Relaxed surfaces of Ba2YInTe5 (Cmc21)

Miller indices refer to the conventional cell with roughly a = 4.5 Å, b = 20.3 Å, c = 14.3 Å. A slab's termination, or an adsorbate's site, needn't be the most stable one. Unless it was free, the lattice is the bulk crystal's, which may come from another functional.

A (010) slab (8 Ba, 4 In, 20 Te and 4 Y atoms), relaxed in r2SCAN+rVV10:
36
Lattice="4.5448 0 0 0 14.1897 0 0 0 36.2035" pbc="T T F"
Te 0 1.044 7.899
In 0 3.464 9.051
Te 2.272 5.21 9.101
Ba 2.272 0.058 10.331
Te 0 11.469 10.818
Ba 2.272 8.901 10.859
Te 0 2.569 11.885
Y 2.272 4.666 12.234
Te 0 6.756 12.234
Y 0 11.806 13.825
Te 2.272 13.824 13.856
Te 2.272 9.646 14.298
Te 2.272 4.5 15.247
Ba 0 1.855 15.418
Ba 0 7.057 15.73
In 2.272 10.65 17.034
Te 0 12.31 17.052
Te 2.272 1.101 17.984
Te 2.272 8.196 18.219
In 2.272 3.555 19.169
Te 0 5.215 19.151
Ba 0 14.152 20.473
Ba 0 8.949 20.786
Te 2.272 11.594 20.956
Te 2.272 2.551 21.905
Te 2.272 6.73 22.348
Y 0 4.712 22.378
Y 2.272 11.76 23.969
Te 0 13.851 23.97
Te 0 9.664 24.319
Ba 2.272 1.806 25.345
Te 0 4.374 25.385
Ba 2.272 7.153 25.873
Te 2.272 12.305 27.102
In 0 10.559 27.153
Te 0 8.138 28.304

A (021) slab (8 Ba, 4 In, 20 Te and 4 Y atoms), relaxed in r2SCAN+rVV10 with the first 17 atoms held:
36
Lattice="4.5448 0 0 2.2724 17.4252 0 0 0 32.2743" pbc="T T F"
Te 2.272 11.297 12.281
Ba 4.545 0.161 13.412
Te 4.545 14.893 13.407
Ba 4.545 9 13.589
Te 4.545 4.979 14.433
Y 2.272 13.223 14.572
In 2.272 3.706 15.515
Te 2.272 1.009 15.938
Te 2.272 8.125 16.136
Te 4.545 11.67 16.138
Te 2.272 15.476 16.937
Y 4.545 6.479 17.334
In 4.545 14.038 17.787
Te 2.272 4.492 18.291
Ba 4.545 1.546 18.623
Ba 2.272 10.395 18.815
Te 4.545 8.017 19.903
Te 4.545 2.329 8.079
Te 4.545 10.301 8.528
Y 2.272 0.755 9.241
Te 2.272 16.018 9.834
In 2.272 9.478 9.971
Ba 4.545 13.488 10.371
Ba 4.545 4.478 10.719
Te 2.272 7.157 11.463
Te 2.272 2.218 11.835
Te 4.545 12.701 20.147
Te 4.545 16.961 20.234
Ba 2.272 14.835 21.717
Te 4.545 3.149 21.761
Ba 2.272 5.85 21.777
Te 2.272 10.856 22.529
Y 2.272 1.189 22.728
In 4.545 9.226 22.89
Te 4.545 6.886 24.148
Te 2.272 17.186 24.09

A (113) slab (16 Ba, 8 In, 40 Te and 8 Y atoms), relaxed in r2SCAN+rVV10 with the first 33 atoms held:
72
Lattice="10.366 0 0 2.9889 19.4501 0 0 0 28.6251" pbc="T T F"
Te 2.262 3.369 12.234
Ba 1.356 6.992 12.158
Y 2.129 0.211 12.424
Te 2.337 10.308 12.377
In 8.762 11.617 12.39
Ba 2.573 13.783 12.515
Te 8.786 5.033 12.61
Te 6.111 12.733 12.619
Te 4.6 16.663 12.646
Y 5.248 9.687 12.691
Te 4.77 6.682 12.919
Te 8.402 8.865 12.891
Ba 8.014 15.924 13.005
Te 8.029 19.388 13.065
Ba 5.801 3.333 13.289
Te 9.954 13.215 14.255
In 8.981 0.036 14.37
Te 11.333 16.776 14.826
Ba 10.725 3.96 15.393
Te 1.266 0.337 15.469
Te 1.34 7.276 15.612
In 7.766 8.584 15.625
Ba 11.943 10.751 15.75
Y 4.121 16.629 15.659
Te 7.789 2 15.845
Y 4.252 6.654 15.926
Te 5.115 9.7 15.854
Te 3.603 13.63 15.881
Te 7.406 5.832 16.126
Te 3.774 3.649 16.154
Ba 7.018 12.891 16.24
Te 7.033 16.356 16.3
Ba 4.804 0.3 16.524
Te 10.554 3.219 8.239
In 11.023 5.9 8.39
Te 3.304 6.302 8.857
Te 9.689 8.108 9.017
Te 3.352 13.437 8.982
Ba 2.335 10.123 9.061
Te 7.16 15.584 9.153
Te 2.707 0.26 9.327
Y 3.177 3.229 9.436
Ba 3.854 16.837 9.427
Te 9.263 11.786 9.491
Te 5.699 9.746 9.601
In 9.637 14.486 9.561
Te 6.107 3.109 9.67
Y 6.125 12.679 9.664
Ba 9.025 19.172 9.92
Ba 6.785 6.503 10.172
Te 11.051 16.365 10.844
In 9.942 3.076 11.064
Te 9.391 0.352 11.455
Te 8.946 10.197 17.458
In 10.896 16.415 17.722
Te 10.321 13.781 18.097
Te 3.268 16.743 18.615
Ba 9.643 0.946 18.788
Te 10.78 4.168 18.83
Y 3.009 13.529 18.757
Y 3.347 3.515 19.049
Te 4.087 6.621 18.99
Ba 10.959 7.627 19.003
In 6.867 5.579 19.078
Te 2.46 10.64 19.106
Te 9.674 18.406 19.116
Te 2.768 0.602 19.372
Ba 5.811 9.77 19.405
Te 6.379 2.909 19.456
Te 5.884 13.278 19.555
Ba 6.679 16.664 19.628
Te 7.998 7.403 20.737

A (061) slab (16 Ba, 8 In, 40 Te and 8 Y atoms), relaxed in r2SCAN+rVV10 with the first 31 atoms held:
72
Lattice="4.5448 0 0 2.2724 43.754 0 0 0 28.0409" pbc="T T F"
Te 4.545 6.024 11.522
Te 2.272 14.051 11.582
In 4.545 12.399 11.828
Te 4.545 17.167 11.77
Y 2.272 35.515 11.843
Y 4.545 42.803 11.823
Te 2.272 21.412 11.871
Te 4.545 33.314 11.982
Te 4.545 28.075 12.255
Ba 2.272 3.528 12.391
In 4.545 19.825 12.394
Ba 2.272 25.455 12.602
Te 2.272 40.775 12.689
Te 4.545 10.305 13.581
Ba 2.272 16.654 14.46
Te 4.545 23.686 14.632
Te 2.272 30.983 14.652
Ba 4.545 38.586 14.689
Te 2.272 35.972 14.801
Te 2.272 0.246 14.862
Te 4.545 3.362 15.05
Y 2.272 21.71 15.123
Y 4.545 28.997 15.103
In 2.272 42.347 15.108
Te 2.272 7.607 15.151
Te 4.545 19.509 15.262
Te 4.545 14.27 15.535
In 4.545 6.02 15.674
Ba 4.545 33.476 15.671
Ba 2.272 11.649 15.882
Te 2.272 26.969 15.969
Te 4.545 14.78 7.899
Te 2.272 7.366 7.966
Ba 4.545 0.797 8.235
Te 4.545 19.793 8.2
Te 2.272 28.064 8.322
Te 4.545 31.223 8.349
Te 2.272 3.289 8.468
Ba 2.272 22.179 8.489
Y 4.545 5.549 8.604
Te 2.272 35.535 8.683
Y 2.272 12.993 8.767
Te 4.545 41.881 8.907
Ba 2.272 17.38 9.051
In 4.545 33.791 9.064
Te 4.545 10.895 9.331
In 4.545 26.978 9.504
Ba 2.272 39.256 9.532
Te 4.545 24.27 10.13
Ba 2.272 30.598 10.967
Ba 2.272 8.637 11.222
Te 4.545 37.566 11.397
Te 4.545 1.015 11.526
Te 2.272 40.235 16.807
Ba 2.272 2.861 17.71
Te 4.545 9.754 18.021
Ba 4.545 24.944 17.976
Y 2.272 7.857 18.147
Te 2.272 22.139 18.094
Te 4.545 30.103 18.07
In 2.272 36.075 18.082
Te 2.272 17.158 18.252
Te 2.272 33.438 18.308
Y 4.545 14.908 18.408
Te 4.545 37.729 18.365
In 2.272 28.459 18.538
Te 4.545 5.667 18.591
Ba 4.545 19.641 18.653
Ba 4.545 41.953 18.695
Te 4.545 0.597 18.847
Te 2.272 13.152 19.133
Te 2.272 26.338 20.201
